Relaxed surfaces of GaN2La2 (P21/m)

Miller indices refer to the conventional cell with roughly a = 3.7 Å, b = 3.9 Å, c = 12.6 Å, beta = 82.9°. A slab's termination, or an adsorbate's site, needn't be the most stable one. Unless it was free, the lattice is the bulk crystal's, which may come from another functional.

A (110) slab (8 Ga, 16 La and 16 N atoms), relaxed in r2SCAN:
40
Lattice="5.4308 0 0 -1.0463 12.547 0 0 0 24.6016" pbc="T T F"
Ga -0.638 12.221 7.611
La 2.362 10.362 7.973
N -0.247 10.353 8.146
La -0.318 7.908 8.315
N 2.52 8.003 8.433
Ga 2.343 1.048 8.48
La 2.427 5.365 8.539
La 5.151 2.857 8.602
N -0.19 5.257 8.671
N 2.423 2.954 8.765
Ga 2.432 12.498 10.335
N 2.5 10.578 10.471
La -0.228 10.771 10.593
N -0.275 8.191 10.715
La 2.508 8.172 10.864
N 2.48 5.474 10.95
La -0.205 5.534 11.084
N 5.172 3.079 11.157
Ga 5.31 1.16 11.289
La 2.515 2.902 11.277
Ga 0.865 0.261 13.312
La 2.614 11.066 13.324
N -0.043 10.888 13.444
La -0.097 8.433 13.517
La 2.621 5.796 13.738
N 2.649 8.493 13.651
N -0.027 5.776 13.886
La -0.074 3.197 14.009
N 2.629 3.39 14.131
Ga 2.697 1.469 14.266
N 2.706 11.014 15.837
N -0.112 8.71 15.931
La -0.022 11.11 15.999
Ga 3.833 0.373 16.122
La 2.702 8.603 16.063
N 2.609 5.964 16.168
La 0.016 6.059 16.286
N -0.055 3.615 16.456
La 2.767 3.605 16.629
Ga 0.336 1.746 16.991

A (110) slab with La6N6 beyond the crystal's formula (16 Ga, 38 La and 38 N atoms), relaxed in r2SCAN:
92
Lattice="5.4308 0 0 -2.0925 25.0941 0 0 0 27.3038" pbc="T T F"
Ga -0.576 12.3 7.737
La 2.383 10.445 8.05
N -0.309 10.429 8.175
La -1.096 20.217 8.197
La -0.194 7.981 8.352
La 2.574 5.522 8.499
N 2.268 8.13 8.451
Ga 1.465 13.574 8.458
La 1.558 17.84 8.518
N 1.166 20.124 8.458
La -0.09 3.047 8.558
N -0.32 5.396 8.627
La -1.198 15.383 8.628
N -1.213 17.848 8.599
N 2.145 3.306 8.809
N 1.39 15.448 8.809
Ga 1.196 24.928 10.122
Ga 2.399 12.528 10.494
N -1.251 20.779 10.512
N 2.541 10.622 10.574
La -0.221 10.772 10.683
La 1.485 20.744 10.711
La -1.303 23.24 10.662
N -0.225 8.239 10.789
La 2.528 8.205 10.939
N 1.608 23.176 10.879
La 2.496 2.957 11.086
N -0.194 3.115 11.141
La -0.172 5.605 11.11
N 2.593 5.598 11.082
N -1.225 15.646 11.137
N 1.584 18.002 11.125
La -1.176 18.106 11.121
Ga 5.15 1.175 11.163
Ga -1.109 13.726 11.294
La 1.54 15.464 11.314
Ga 0.837 0.198 13.066
N -1.142 23.359 13.151
Ga -0.135 12.776 13.306
La 1.524 23.529 13.273
N -0.037 10.851 13.379
La 2.623 11.017 13.417
La -0.071 8.45 13.616
N 2.568 8.529 13.58
La -1.116 20.922 13.634
N 1.453 20.953 13.626
N -0.031 5.676 13.724
La 2.609 5.754 13.688
N -1.008 18.346 13.678
La 1.561 18.377 13.67
La -0.085 3.187 13.887
N 2.574 3.353 13.925
Ga 2.672 1.428 13.997
La -1.079 15.769 14.031
Ga 1.7 14.006 14.238
N 1.587 15.94 14.153
Ga 3.646 0.478 16.01
La -1.095 23.835 15.99
Ga 2.818 13.029 16.14
N -0.055 8.607 16.222
La 2.71 8.6 16.194
N 2.732 11.089 16.163
La 0.042 11.248 16.218
La 1.621 21.193 16.182
N -1.138 21.297 16.179
N 1.67 23.653 16.166
La 0.01 5.999 16.365
N -1.163 16.123 16.425
N 2.762 5.965 16.515
La 2.759 3.432 16.621
La 1.749 16.058 16.642
La -1.04 18.554 16.593
N -0.004 3.582 16.73
Ga 0.139 1.677 16.81
N 1.696 18.519 16.792
Ga -0.75 14.37 17.182
N 0.393 10.898 18.495
N -0.945 23.85 18.495
N 2.858 8.809 18.677
La 2.628 11.157 18.746
N 1.658 21.45 18.705
La 1.643 23.916 18.676
Ga 1.073 0.631 18.845
La -0.036 8.683 18.805
N -0.721 19.175 18.846
La -1.113 21.458 18.786
N 0.27 6.074 18.853
La 2.732 6.223 18.952
N 2.847 3.776 19.128
La 1.541 19.082 19.106
La 0.155 3.76 19.254
Ga 3.114 1.904 19.566

A (110) slab with Ga2 beyond the crystal's formula (18 Ga, 32 La and 32 N atoms), relaxed in r2SCAN:
82
Lattice="5.4308 0 0 -2.0925 25.0941 0 0 0 28.2962" pbc="T T F"
Ga 4.147 0.658 8.264
Ga -1.496 24.598 9.341
Ga -0.563 12.301 9.632
La 1.382 22.773 9.704
La 2.367 10.433 9.89
N -1.102 22.794 9.941
Ga 2.388 1.153 10.022
N -0.266 10.419 10.035
La -0.331 7.954 10.155
La -1.318 20.362 10.17
La 2.399 5.428 10.339
N 2.506 8.06 10.294
Ga 1.477 13.605 10.294
N 1.6 20.466 10.271
La 5.16 2.934 10.433
La 1.416 17.879 10.438
N -0.236 5.353 10.502
La -1.265 15.39 10.51
N 2.232 3.015 10.566
N -1.174 17.788 10.565
N 1.412 15.495 10.68
Ga 1.465 25.072 11.88
N 1.522 23.157 12.195
N 2.501 10.583 12.373
Ga 2.316 12.501 12.379
La -1.223 23.332 12.353
La -0.244 10.744 12.519
N -0.295 8.203 12.559
N -1.275 20.753 12.567
La 2.497 8.174 12.724
La 1.501 20.738 12.708
N 2.454 5.503 12.758
La -0.236 5.566 12.906
N 1.466 18.016 12.874
La 2.446 2.912 13.023
N 5.128 3.118 13.018
La -1.237 18.062 12.989
N 4.121 15.614 13.079
Ga 4.247 13.692 13.174
La 1.47 15.411 13.175
Ga 5.1 1.201 13.256
Ga 0.029 12.766 15.04
Ga 0.882 0.276 15.123
La 1.567 23.651 15.121
N -1.084 23.448 15.217
N 0.001 10.85 15.279
La 2.683 11.055 15.273
La -1.158 21 15.307
La -0.066 8.401 15.391
N 1.571 21.046 15.423
N 2.675 8.464 15.539
La 2.632 5.793 15.572
La 1.535 18.324 15.589
N -0.007 5.765 15.737
N -1.119 18.309 15.729
La -0.058 3.224 15.777
Ga 2.813 1.467 15.917
N 2.628 3.385 15.923
La -1.171 15.729 15.944
N 1.514 15.905 16.101
Ga 1.571 13.99 16.417
N 1.624 23.567 17.616
N 2.897 10.953 17.73
N -1.22 21.274 17.732
N -0.066 8.615 17.794
La -1.129 23.672 17.786
La -0.031 11.033 17.863
La 1.621 21.183 17.859
Ga 3.652 0.362 18.002
N 2.623 5.908 18.003
La 2.73 8.539 17.957
N 1.436 18.596 18.026
La 0.029 6.014 18.142
La -1.077 18.7 18.127
N -0.036 3.548 18.261
Ga 2.741 12.815 18.275
La 2.762 3.535 18.407
N -1.293 16.268 18.355
La 1.655 16.289 18.592
Ga 0.261 1.666 18.664
Ga -0.898 14.463 18.956
Ga 0.982 13.31 20.032
